Relaxed structures from a DFT study of O on As's site at the Ga core of the 90° Shockley partial in GaAs (F-43m)

They can include metastable forms and reference structures, such as a clean host or a free molecule. Learned potentials proposed many of the starting structures, and made any amorphous part.

The defect in the dipole's cell (As287Ga288O, charge -1), relaxed in r2SCAN:
576
Lattice="19.6274 -19.6999 0.0151 21.968 19.6999 -0.0305 0 0 16.0337" pbc="T T T"
As 20.449 -16.825 0.011
Ga 22.749 -16.004 0.013
As 15.689 -13.528 0.017
As 22.637 -13.546 0.008
Ga 18.013 -12.707 0.015
Ga 24.927 -12.701 0.006
As 10.982 -10.25 0.031
As 24.886 -10.252 0.003
As 17.972 -10.247 0.016
Ga 13.307 -9.383 0.026
Ga 20.294 -9.436 0.01
As 20.321 -6.976 0.012
As 27.2 -6.998 0.002
As 13.328 -6.9 0.031
Ga 22.639 -6.158 0.006
Ga 29.5 -6.199 0.018
Ga 8.598 -6.112 0.031
Ga 15.684 -6.119 0.021
As 8.511 -3.657 0.028
As 15.793 -3.661 0.034
As 22.754 -3.696 0.004
As 29.556 -3.74 0.012
Ga 3.799 -2.878 0.012
Ga 18.16 -2.861 0.017
Ga 25.073 -2.867 -0.005
As 18.5 -0.415 0.012
Ga 1.104 0.413 0.008
Ga 7.922 0.372 0.043
As 35.454 2.83 0.005
As 21.137 2.87 -0.005
Ga 23.467 3.705 -0.007
Ga 37.769 3.714 -0.011
Ga 16.658 3.774 -0.009
As 30.604 6.105 0.034
As 16.719 6.206 0.001
As 23.581 6.161 -0.003
Ga 19.009 7.001 -0.005
Ga 25.91 6.975 0.003
Ga 32.943 6.962 0.005
As 19.023 9.447 0.001
As 25.946 9.435 0.001
Ga 14.427 10.214 0.022
Ga 21.318 10.267 -0.007
Ga 28.273 10.26 0.016
As 21.274 12.721 -0.01
As 28.246 12.723 0
Ga 16.685 13.471 -0.01
Ga 23.577 13.54 -0.012
As 23.462 15.995 -0.024
Ga 18.849 16.804 -0.02
As 3.434 -0.426 0.05
Ga 30.588 3.621 0.086
As 14.4 12.654 0.067
Ga 31.867 -3.011 0.214
Ga 13.938 0.651 0.22
As 32.429 -0.622 0.722
Ga 11.787 0.758 1.393
As 34.724 -0.61 1.742
As 28.784 -0.474 1.948
Ga 24.31 0.423 1.934
As 10.976 3.013 1.901
Ga 13.225 3.883 1.95
As 16.994 -16.813 2.014
Ga 19.303 -15.986 2.017
As 19.181 -13.533 2.016
As 26.066 -13.535 1.996
Ga 14.478 -12.739 2.022
Ga 21.491 -12.72 2.012
As 14.467 -10.257 2.021
As 21.445 -10.264 2.011
As 28.312 -10.276 1.995
Ga 30.613 -9.505 2
Ga 9.819 -9.386 2.037
Ga 16.802 -9.426 2.023
Ga 23.749 -9.444 2.01
As 30.601 -7.076 2.007
As 16.832 -6.958 2.031
As 23.768 -6.989 2.008
As 9.821 -6.9 2.034
Ga 19.17 -6.151 2.018
Ga 26.072 -6.18 2.002
Ga 12.151 -5.965 2.013
As 4.995 -3.694 2.025
As 19.29 -3.69 2.025
As 26.16 -3.721 1.999
As 12.155 -3.458 2.023
Ga 35.102 -3.029 2.009
Ga 21.628 -2.861 2.005
Ga 28.462 -2.932 2.013
Ga 14.618 -2.789 2.022
As 21.952 -0.412 1.988
Ga 4.619 0.406 2.039
Ga 17.462 0.422 2.048
Ga 39.283 0.434 1.972
As 4.271 2.863 1.999
As 17.712 2.879 2.002
As 24.631 2.869 1.987
Ga 34.162 3.577 2.011
Ga 6.548 3.716 1.98
Ga 20.014 3.698 2.002
Ga 27.004 3.668 1.998
As 27.086 6.136 2.002
As 34.106 6.076 2
As 20.125 6.155 2.001
As 13.276 6.292 1.989
Ga 29.436 6.943 2.044
Ga 8.724 6.983 1.966
Ga 15.582 7.01 2.004
Ga 22.431 6.983 2.001
As 15.584 9.442 2.023
As 22.465 9.441 2.001
As 29.461 9.427 2.021
Ga 17.873 10.254 2.007
Ga 24.778 10.262 2.002
As 17.831 12.7 2.007
As 24.746 12.721 1.996
Ga 20.116 13.53 1.997
Ga 27.063 13.549 2.004
As 20.003 15.983 1.985
Ga 22.285 16.818 1.982
As 21.969 19.276 1.984
Ga 32.886 -6.298 2.115
Ga 7.314 -2.836 2.064
As 6.973 -0.382 2.136
As 15.162 -0.379 2.066
As 31.71 2.773 2.139
As 32.85 -3.866 2.239
Ga 31.03 0.4 2.452
O 12.098 0.306 3.307
As 38.083 -0.424 3.916
Ga 27.636 0.405 3.903
Ga 35.699 0.42 3.881
Ga 13.885 0.586 3.909
As 20.459 -16.825 4.017
Ga 22.759 -16.005 4.018
As 22.635 -13.552 4.015
As 15.683 -13.54 4.021
Ga 18.009 -12.716 4.018
Ga 24.932 -12.741 4.012
As 10.979 -10.265 4.036
As 17.973 -10.257 4.02
As 24.874 -10.289 4.01
Ga 27.167 -9.486 4
Ga 13.302 -9.382 4.015
Ga 20.294 -9.443 4.016
As 20.324 -6.984 4.015
As 27.157 -7.05 4.006
As 13.314 -6.897 4.008
Ga 29.463 -6.333 4.012
Ga 22.638 -6.16 4.01
Ga 8.613 -6.084 4.04
Ga 15.667 -6.1 4.033
As 29.455 -3.917 4.002
As 36.235 -3.759 4.033
As 22.751 -3.703 4.005
As 8.587 -3.625 4.047
As 15.751 -3.633 4.046
Ga 3.784 -2.885 4.026
Ga 25.065 -2.88 3.999
Ga 18.133 -2.848 4.024
As 3.46 -0.429 4.018
As 25.336 -0.425 3.974
Ga 1.146 0.419 3.998
Ga 20.844 0.418 4.026
As 28.145 2.827 4.025
As 21.144 2.868 4.003
As 35.424 2.861 3.999
As 7.671 2.951 3.991
As 14.284 3.002 3.96
Ga 16.59 3.725 3.994
Ga 23.474 3.695 3.996
Ga 37.766 3.703 3.981
Ga 9.963 3.753 4.031
As 9.871 6.2 3.961
As 16.689 6.172 4.007
As 23.585 6.154 4.001
Ga 32.942 6.946 4.014
Ga 12.14 7.033 4.007
Ga 18.986 6.976 4.004
Ga 25.913 6.971 4.004
As 19.012 9.427 4.007
As 25.948 9.434 4.004
As 12.129 9.46 4.008
Ga 14.438 10.204 4.038
Ga 21.308 10.256 4.006
Ga 28.275 10.265 4.017
As 21.269 12.71 4.002
As 28.259 12.731 4.007
Ga 16.686 13.49 4.02
Ga 23.57 13.532 4
As 23.452 15.986 3.989
Ga 18.851 16.823 3.983
Ga 10.96 -2.683 4.126
As 18.489 -0.403 4.08
Ga 8.225 0.549 4.089
Ga 30.569 3.612 4.134
As 30.596 6.096 4.077
As 14.42 12.633 4.079
Ga 31.663 -3.04 4.243
Ga 10.577 -0.258 4.376
As 31.148 -0.636 4.771
As 28.843 -0.622 5.763
As 34.778 -0.474 5.929
Ga 39.263 0.424 5.932
As 11.011 2.669 5.909
As 16.974 -16.82 6.019
Ga 19.292 -15.997 6.02
As 19.172 -13.541 6.025
As 26.075 -13.538 6.016
Ga 14.514 -12.697 6.026
Ga 21.484 -12.73 6.021
As 21.436 -10.272 6.022
As 28.313 -10.265 6.004
As 14.484 -10.232 6.018
Ga 23.741 -9.455 6.012
Ga 30.609 -9.478 6.031
Ga 9.811 -9.405 6.044
Ga 16.815 -9.418 6.023
As 16.847 -6.959 6.019
As 23.754 -7.002 6.016
As 30.6 -7.047 6.04
As 9.814 -6.929 6.041
Ga 19.18 -6.15 6.018
Ga 26.057 -6.209 6.013
Ga 12.165 -6.079 6.042
As 26.12 -3.76 6.012
As 4.988 -3.703 6.029
As 19.299 -3.695 6.013
Ga 28.418 -3.026 5.986
Ga 21.636 -2.869 6.011
Ga 35.076 -2.938 6.02
Ga 7.298 -2.835 6.02
Ga 14.551 -2.773 6.045
As 6.916 -0.387 5.993
As 21.968 -0.421 6.016
Ga 4.6 0.404 6.006
Ga 17.195 0.426 6.024
Ga 24.288 0.433 5.998
As 4.275 2.864 6
As 17.671 2.866 6.002
As 24.612 2.877 6.008
Ga 6.556 3.707 6.01
Ga 19.993 3.681 6
Ga 26.969 3.693 6.003
Ga 34.24 3.693 6.041
Ga 13.146 3.758 5.981
As 20.115 6.145 6.007
As 13.266 6.199 5.994
As 27.071 6.152 6.016
As 34.158 6.154 6.017
Ga 8.733 6.993 5.967
Ga 15.56 6.974 6.019
Ga 22.425 6.971 6.005
As 15.577 9.416 6.039
As 22.462 9.431 6.009
As 29.449 9.435 6.029
Ga 17.869 10.231 6.012
Ga 24.777 10.252 6.009
As 17.838 12.677 6.011
As 24.743 12.712 6.005
Ga 20.116 13.535 6.005
Ga 27.06 13.541 6.009
As 20.006 15.993 5.992
Ga 22.291 16.827 5.993
As 21.989 19.287 5.966
Ga 32.895 -6.285 6.094
As 12.18 -3.628 6.066
As 14.739 -0.296 6.088
Ga 29.416 6.964 6.055
As 32.863 -3.85 6.173
As 31.911 2.827 6.153
Ga 32.549 0.446 6.459
As 10.348 -0.39 7.447
Ga 9.957 3.725 7.833
As 25.493 -0.425 7.938
Ga 27.886 0.417 7.898
Ga 35.934 0.396 7.885
As 20.459 -16.826 8.022
Ga 22.76 -16.01 8.016
As 15.687 -13.528 8.034
As 22.643 -13.55 8.02
Ga 18.011 -12.707 8.032
Ga 24.933 -12.704 8.006
As 10.981 -10.261 8.05
As 24.887 -10.254 8.015
As 17.971 -10.247 8.031
Ga 13.317 -9.423 8.036
Ga 20.293 -9.435 8.026
Ga 27.188 -9.445 8.007
As 13.35 -6.961 8.022
As 20.319 -6.975 8.027
As 27.198 -6.994 8.019
Ga 22.637 -6.158 8.021
Ga 29.499 -6.198 8.036
Ga 8.594 -6.117 8.043
Ga 15.686 -6.122 8.02
As 36.226 -3.787 8.007
As 8.511 -3.668 8.041
As 15.793 -3.659 7.999
As 22.753 -3.696 8.019
As 29.555 -3.74 8.03
Ga 3.815 -2.866 8.039
Ga 18.154 -2.859 8.012
Ga 25.072 -2.867 8.01
Ga 10.817 -2.737 7.981
As 3.527 -0.409 8.05
As 18.459 -0.409 7.974
As 38.232 -0.431 7.966
Ga 1.166 0.416 8.018
Ga 8.079 0.368 8.003
Ga 20.8 0.42 7.98
As 35.454 2.831 8.023
As 7.694 2.852 7.986
As 21.127 2.867 8.007
As 28.182 2.854 7.983
As 14.35 3.018 7.983
Ga 23.459 3.702 8.008
Ga 37.769 3.715 8.007
Ga 16.626 3.756 8.012
As 9.862 6.175 7.953
As 16.712 6.192 8.021
As 23.576 6.158 8.014
Ga 12.138 6.994 7.991
Ga 19.001 6.995 8.015
Ga 25.905 6.972 8.02
Ga 32.941 6.956 8.024
As 12.133 9.424 8.007
As 19.022 9.443 8.02
As 25.942 9.432 8.019
Ga 14.428 10.213 8.043
Ga 21.317 10.268 8.013
Ga 28.268 10.256 8.032
As 21.279 12.724 8.01
As 28.244 12.718 8.019
Ga 16.685 13.471 8.009
Ga 23.583 13.547 8.01
As 23.475 16.004 8
Ga 18.85 16.804 7.999
Ga 30.586 3.617 8.105
As 30.602 6.1 8.052
As 14.401 12.653 8.086
Ga 31.865 -3.011 8.232
Ga 13.856 0.636 8.269
As 32.426 -0.622 8.741
Ga 11.614 0.575 9.294
As 34.721 -0.609 9.759
As 12.237 -3.58 9.919
Ga 24.3 0.424 9.942
As 10.972 2.916 9.89
Ga 8.725 6.988 9.949
As 16.998 -16.811 10.029
Ga 19.309 -15.986 10.028
As 19.183 -13.532 10.031
As 26.067 -13.528 9.999
Ga 14.48 -12.743 10.044
Ga 21.493 -12.721 10.023
As 14.47 -10.264 10.046
As 21.444 -10.264 10.026
As 28.311 -10.273 10.003
Ga 30.612 -9.503 10.018
Ga 16.801 -9.423 10.037
Ga 23.748 -9.445 10.021
As 30.6 -7.075 10.026
As 16.83 -6.952 10.04
As 23.766 -6.989 10.024
As 9.828 -6.902 10.044
Ga 26.068 -6.178 10.019
Ga 12.18 -6.052 9.99
Ga 19.168 -6.146 10.031
As 5.034 -3.668 10.049
As 19.284 -3.683 10.029
As 26.156 -3.719 10.017
Ga 35.101 -3.029 10.026
Ga 21.623 -2.859 10.016
Ga 28.459 -2.931 10.03
Ga 14.667 -2.81 10.008
As 28.781 -0.474 9.966
As 15.196 -0.398 10.048
As 21.938 -0.408 9.984
Ga 17.481 0.41 10.04
Ga 39.298 0.436 9.98
As 4.274 2.861 10.006
As 17.711 2.87 10.013
As 24.628 2.87 10.001
Ga 34.162 3.577 10.029
Ga 6.54 3.725 9.954
Ga 20.01 3.698 10.017
Ga 27.002 3.668 10.013
Ga 13.21 3.807 9.972
As 27.086 6.137 10.018
As 34.106 6.074 10.019
As 13.269 6.234 10.011
As 20.127 6.155 10.018
Ga 15.569 6.985 10.024
Ga 22.432 6.987 10.02
As 15.579 9.423 10.041
As 22.47 9.446 10.019
As 29.462 9.428 10.036
Ga 17.867 10.244 10.025
Ga 24.785 10.273 10.021
As 17.829 12.693 10.024
As 24.762 12.734 10.016
Ga 20.115 13.528 10.015
Ga 27.083 13.572 10.023
As 20.006 15.983 10.003
Ga 22.288 16.82 9.999
As 21.992 19.28 9.982
Ga 9.818 -9.389 10.056
Ga 32.885 -6.297 10.132
Ga 7.364 -2.795 10.075
Ga 4.72 0.414 10.055
Ga 29.435 6.943 10.061
As 7.118 -0.334 10.162
As 31.71 2.772 10.158
As 32.849 -3.866 10.257
Ga 31.027 0.4 10.47
As 11.738 -0.356 11.665
As 38.088 -0.424 11.922
Ga 27.629 0.405 11.918
Ga 35.703 0.42 11.894
Ga 9.88 3.783 11.922
As 20.461 -16.825 12.031
Ga 22.76 -16.005 12.027
As 22.634 -13.552 12.028
As 15.685 -13.537 12.043
Ga 18.011 -12.712 12.034
Ga 24.928 -12.737 12.016
As 17.972 -10.251 12.038
As 24.871 -10.287 12.023
Ga 27.164 -9.486 12.009
Ga 13.306 -9.381 12.043
Ga 20.294 -9.439 12.031
As 20.319 -6.979 12.032
As 27.155 -7.049 12.021
As 13.32 -6.896 12.033
Ga 29.46 -6.33 12.027
Ga 22.634 -6.158 12.026
As 29.452 -3.915 12.018
As 36.233 -3.762 12.048
As 22.743 -3.699 12.021
Ga 3.794 -2.878 12.036
Ga 25.059 -2.879 12.016
Ga 18.148 -2.847 12.041
Ga 11.199 -2.746 11.975
As 3.48 -0.421 12.007
As 25.326 -0.423 11.986
Ga 1.157 0.42 11.999
Ga 14.04 0.4 12.034
Ga 20.859 0.42 12.036
As 28.144 2.827 12.041
As 14.287 2.874 11.965
As 21.153 2.872 12.015
As 35.428 2.862 12.015
As 7.597 2.977 12.003
Ga 16.579 3.685 12.012
Ga 23.482 3.702 12.011
Ga 37.77 3.705 11.999
As 16.681 6.142 12.025
As 9.855 6.22 11.957
As 23.596 6.164 12.017
Ga 32.944 6.948 12.032
Ga 12.14 7.017 12.01
Ga 18.978 6.963 12.021
Ga 25.925 6.988 12.02
As 12.127 9.447 12.023
As 19.009 9.417 12.023
As 25.969 9.457 12.02
Ga 21.306 10.253 12.022
Ga 28.301 10.302 12.032
As 21.27 12.709 12.018
As 28.307 12.783 12.022
Ga 16.684 13.487 12.035
Ga 23.573 13.535 12.015
As 23.46 15.989 12.005
Ga 18.849 16.823 11.997
As 10.983 -10.261 12.054
Ga 15.675 -6.101 12.051
Ga 8.678 -6.002 12.054
As 15.768 -3.635 12.061
As 8.704 -3.501 12.056
As 18.515 -0.403 12.084
As 30.597 6.098 12.094
Ga 14.435 10.198 12.052
As 14.418 12.629 12.094
Ga 30.568 3.613 12.151
Ga 31.661 -3.038 12.26
Ga 8.109 0.588 12.303
As 31.144 -0.635 12.789
Ga 10.333 0.588 13.421
As 28.838 -0.62 13.778
As 34.78 -0.474 13.941
Ga 39.26 0.423 13.938
As 10.956 2.929 13.923
As 16.976 -16.821 14.035
Ga 19.293 -15.996 14.036
As 19.173 -13.539 14.04
As 26.056 -13.518 14.039
Ga 14.514 -12.689 14.049
Ga 21.485 -12.728 14.036
As 21.436 -10.27 14.037
As 28.31 -10.261 14.016
As 14.482 -10.219 14.049
Ga 23.741 -9.455 14.029
Ga 30.607 -9.477 14.04
Ga 16.816 -9.413 14.044
As 16.843 -6.952 14.046
As 23.753 -7.002 14.032
Ga 26.057 -6.211 14.029
Ga 19.178 -6.147 14.04
As 26.118 -3.761 14.028
As 5.001 -3.705 14.036
As 19.297 -3.691 14.04
Ga 28.415 -3.025 14.003
Ga 21.635 -2.866 14.032
Ga 35.076 -2.938 14.034
Ga 7.314 -2.826 14.035
As 21.968 -0.417 14.038
Ga 24.289 0.436 14.016
As 4.25 2.868 14.027
As 17.7 2.872 14.022
As 24.616 2.881 14.024
Ga 6.519 3.739 14.031
Ga 13.243 3.723 13.979
Ga 20.014 3.689 14.017
Ga 26.972 3.698 14.019
As 20.124 6.15 14.023
As 13.26 6.174 14.001
As 27.077 6.159 14.032
As 34.161 6.156 14.034
Ga 8.717 6.999 13.974
Ga 15.556 6.966 14.029
Ga 22.433 6.976 14.02
As 22.468 9.435 14.024
As 29.458 9.449 14.045
Ga 17.866 10.226 14.027
Ga 24.783 10.257 14.023
As 17.835 12.672 14.026
As 24.749 12.715 14.018
Ga 20.113 13.532 14.018
Ga 27.067 13.543 14.019
As 20.002 15.99 14.005
Ga 22.286 16.826 14.004
As 21.983 19.287 13.964
Ga 9.819 -9.389 14.057
As 30.598 -7.047 14.053
As 9.828 -6.901 14.059
Ga 32.894 -6.285 14.107
Ga 12.172 -6.035 14.059
As 12.214 -3.548 14.084
Ga 14.624 -2.778 14.092
As 6.77 -0.415 14.089
Ga 4.489 0.403 14.061
Ga 17.319 0.427 14.08
Ga 34.243 3.695 14.057
Ga 29.421 6.974 14.069
As 15.573 9.409 14.053
As 32.863 -3.85 14.188
As 14.932 -0.324 14.182
As 31.913 2.828 14.169
Ga 32.551 0.447 14.473
As 10.257 -0.349 15.798
Ga 27.887 0.418 15.916
Ga 35.935 0.394 15.898
Ga 9.878 3.78 15.931
Ga 27.189 -9.451 16.028
As 36.225 -3.787 16.022
Ga 10.825 -2.748 16.023
As 25.494 -0.424 15.956
As 38.234 -0.431 15.98
Ga 20.828 0.421 16.023
As 7.647 2.859 16.01
As 28.183 2.856 16
As 14.382 3.039 16.016
As 9.844 6.213 15.975
Ga 12.138 6.997 15.996
As 12.13 9.426 16.014
